Relaxed structures: Fm-3m YN(100) on P42/mnm SnO2(100)

4 cells of YN(100) on 3 of SnO2(100), with [001] along [010]; the film is strained by −1.6% and −2.8% in the plane and +1.1% along its normal. The learned potential PET-MAD placed the film on the substrate, for up to three pairs of terminations. DFT then relaxed up to 6 Å on each side of the interface, with the rest of the substrate held and the rest of the film rigid, and the same atoms of each slab alone.

The interface (40 N, 48 O, 24 Sn and 40 Y atoms), relaxed in r2SCAN+rVV10:
152
Lattice="0 4.7519 0 -9.6145 0 0 0 0 57.6" pbc="T T F"
O -6.41 1.725 7.101
O -3.206 1.725 7.101
O -0.001 1.725 7.101
Sn -8.013 2.321 8.135
Sn -4.808 2.321 8.135
Sn -1.603 2.321 8.135
O -6.41 3.425 8.994
O -3.205 3.425 8.994
O 0 3.425 8.994
O -8.013 0.973 9.652
O -4.809 0.973 9.652
O -1.604 0.973 9.652
Sn -6.411 0.005 10.537
Sn -3.206 0.005 10.537
Sn -0.001 0.005 10.537
O -8.013 3.822 11.445
O -4.809 3.822 11.445
O -1.604 3.822 11.445
O -6.41 1.451 11.996
O -3.205 1.451 11.996
O 0 1.451 11.996
Sn -8.012 2.376 12.909
Sn -4.807 2.376 12.909
Sn -1.602 2.376 12.909
O -6.41 3.3 13.833
O -3.205 3.3 13.833
O 0 3.3 13.833
O -8.012 0.923 14.361
O -4.807 0.923 14.361
O -1.602 0.923 14.361
Sn -6.41 0 15.285
Sn -3.205 0 15.285
Sn 0 0 15.285
O -8.012 3.828 16.208
O -4.807 3.828 16.208
O -1.602 3.828 16.208
O -6.41 1.452 16.737
O -3.205 1.452 16.737
O 0 1.452 16.737
Sn -8.012 2.376 17.661
Sn -4.807 2.376 17.661
Sn -1.602 2.376 17.661
O -6.41 3.3 18.584
O -3.205 3.3 18.584
O 0 3.3 18.584
O -8.012 0.923 19.113
O -4.807 0.923 19.113
O -1.602 0.923 19.113
Sn -6.41 0 20.037
Sn -3.205 0 20.037
Sn 0 0 20.037
O -8.009 3.837 20.987
O -4.807 3.848 20.962
O -1.606 3.836 20.988
O 0 1.434 21.524
O -6.425 1.454 21.495
O -3.189 1.455 21.494
Sn -8.013 2.367 22.428
Sn -4.807 2.392 22.366
Sn -1.602 2.366 22.429
O 0 3.316 23.34
O -6.389 3.298 23.374
O -3.225 3.298 23.374
O -4.806 0.959 23.783
O -8.044 1.025 24.012
O -1.571 1.025 24.013
Sn -6.409 0.029 24.759
Sn -3.205 0.026 24.761
Sn 0 4.58 24.889
O -7.907 3.926 25.853
O -1.706 3.922 25.852
O -4.809 4.601 26.02
Y -4.796 0.925 28.247
Y -7.23 3.335 28.15
Y -2.361 3.335 28.153
Y -9.603 0.958 28.366
N -7.197 0.981 28.381
N -2.395 0.98 28.381
N -9.603 3.319 28.444
N -4.795 3.253 28.452
N -9.603 0.954 30.724
Y -7.18 0.958 30.728
Y -2.411 0.958 30.728
Y -4.796 3.323 30.735
N -4.796 0.938 30.762
Y -9.603 3.333 30.757
N -7.204 3.337 30.791
N -2.387 3.338 30.792
Y -9.603 0.956 33.224
N -7.199 0.956 33.224
Y -4.796 0.956 33.224
N -2.392 0.956 33.224
N -9.603 3.332 33.224
Y -7.199 3.332 33.224
N -4.796 3.332 33.224
Y -2.392 3.332 33.224
N -9.603 0.956 35.695
Y -7.199 0.956 35.695
N -4.796 0.956 35.695
Y -2.392 0.956 35.695
Y -9.603 3.332 35.695
N -7.199 3.332 35.695
Y -4.796 3.332 35.695
N -2.392 3.332 35.695
Y -9.603 0.956 38.166
N -7.199 0.956 38.166
Y -4.796 0.956 38.166
N -2.392 0.956 38.166
N -9.603 3.332 38.166
Y -7.199 3.332 38.166
N -4.796 3.332 38.166
Y -2.392 3.332 38.166
N -9.603 0.956 40.637
Y -7.199 0.956 40.637
N -4.796 0.956 40.637
Y -2.392 0.956 40.637
Y -9.603 3.332 40.637
N -7.199 3.332 40.637
Y -4.796 3.332 40.637
N -2.392 3.332 40.637
Y -9.603 0.956 43.108
N -7.199 0.956 43.108
Y -4.796 0.956 43.108
N -2.392 0.956 43.108
N -9.603 3.332 43.108
Y -7.199 3.332 43.108
N -4.796 3.332 43.108
Y -2.392 3.332 43.108
N -9.603 0.956 45.579
Y -7.199 0.956 45.579
N -4.796 0.956 45.579
Y -2.392 0.956 45.579
Y -9.603 3.332 45.579
N -7.199 3.332 45.579
Y -4.796 3.332 45.579
N -2.392 3.332 45.579
Y -9.601 0.954 48.055
N -7.202 0.956 48.07
Y -4.794 0.954 48.055
N -2.394 0.956 48.07
N -9.605 3.332 48.07
Y -7.197 3.33 48.055
N -4.798 3.332 48.07
Y -2.39 3.33 48.055
N -9.605 0.954 50.421
N -4.797 0.954 50.421
N -7.201 3.329 50.421
N -2.394 3.329 50.421
Y -7.2 0.952 50.472
Y -2.393 0.952 50.472
Y -9.604 3.328 50.472
Y -4.796 3.328 50.472

The strained slab of Fm-3m YN(100) alone (40 N and 40 Y atoms), relaxed in r2SCAN+rVV10:
80
Lattice="0 4.7519 0 -9.6145 0 0 0 0 35.84" pbc="T T F"
Y -9.603 0.972 6.848
Y -4.795 0.972 6.848
Y -7.199 3.348 6.849
Y -2.392 3.348 6.848
N -7.199 0.975 6.901
N -2.391 0.976 6.899
N -9.603 3.351 6.9
N -4.795 3.351 6.9
N -4.794 0.977 9.25
N -2.392 3.354 9.25
N -9.603 0.977 9.25
Y -7.198 0.974 9.266
Y -2.391 0.974 9.266
Y -9.602 3.35 9.265
N -7.198 3.353 9.251
Y -4.794 3.35 9.265
Y -9.601 0.977 11.744
N -7.198 0.977 11.744
Y -4.794 0.977 11.744
N -2.39 0.977 11.744
N -9.601 3.353 11.744
Y -7.198 3.353 11.744
N -4.794 3.353 11.744
Y -2.39 3.353 11.744
N -9.601 0.977 14.215
Y -7.198 0.977 14.215
N -4.794 0.977 14.215
Y -2.39 0.977 14.215
Y -9.601 3.353 14.215
N -7.198 3.353 14.215
Y -4.794 3.353 14.215
N -2.39 3.353 14.215
Y -9.601 0.977 16.686
N -7.198 0.977 16.686
Y -4.794 0.977 16.686
N -2.39 0.977 16.686
N -9.601 3.353 16.686
Y -7.198 3.353 16.686
N -4.794 3.353 16.686
Y -2.39 3.353 16.686
N -9.601 0.977 19.157
Y -7.198 0.977 19.157
N -4.794 0.977 19.157
Y -2.39 0.977 19.157
Y -9.601 3.353 19.157
N -7.198 3.353 19.157
Y -4.794 3.353 19.157
N -2.39 3.353 19.157
Y -9.601 0.977 21.628
N -7.198 0.977 21.628
Y -4.794 0.977 21.628
N -2.39 0.977 21.628
N -9.601 3.353 21.628
Y -7.198 3.353 21.628
N -4.794 3.353 21.628
Y -2.39 3.353 21.628
N -9.601 0.977 24.099
Y -7.198 0.977 24.099
N -4.794 0.977 24.099
Y -2.39 0.977 24.099
Y -9.601 3.353 24.099
N -7.198 3.353 24.099
Y -4.794 3.353 24.099
N -2.39 3.353 24.099
Y -9.599 0.975 26.575
N -7.2 0.977 26.59
Y -4.792 0.975 26.575
N -2.393 0.977 26.59
N -9.604 3.353 26.59
Y -7.196 3.351 26.575
N -4.796 3.353 26.59
Y -2.388 3.351 26.575
N -9.603 0.975 28.941
N -4.796 0.975 28.941
N -7.199 3.35 28.941
N -2.392 3.35 28.941
Y -7.198 0.973 28.992
Y -2.391 0.973 28.992
Y -9.602 3.349 28.992
Y -4.795 3.349 28.992
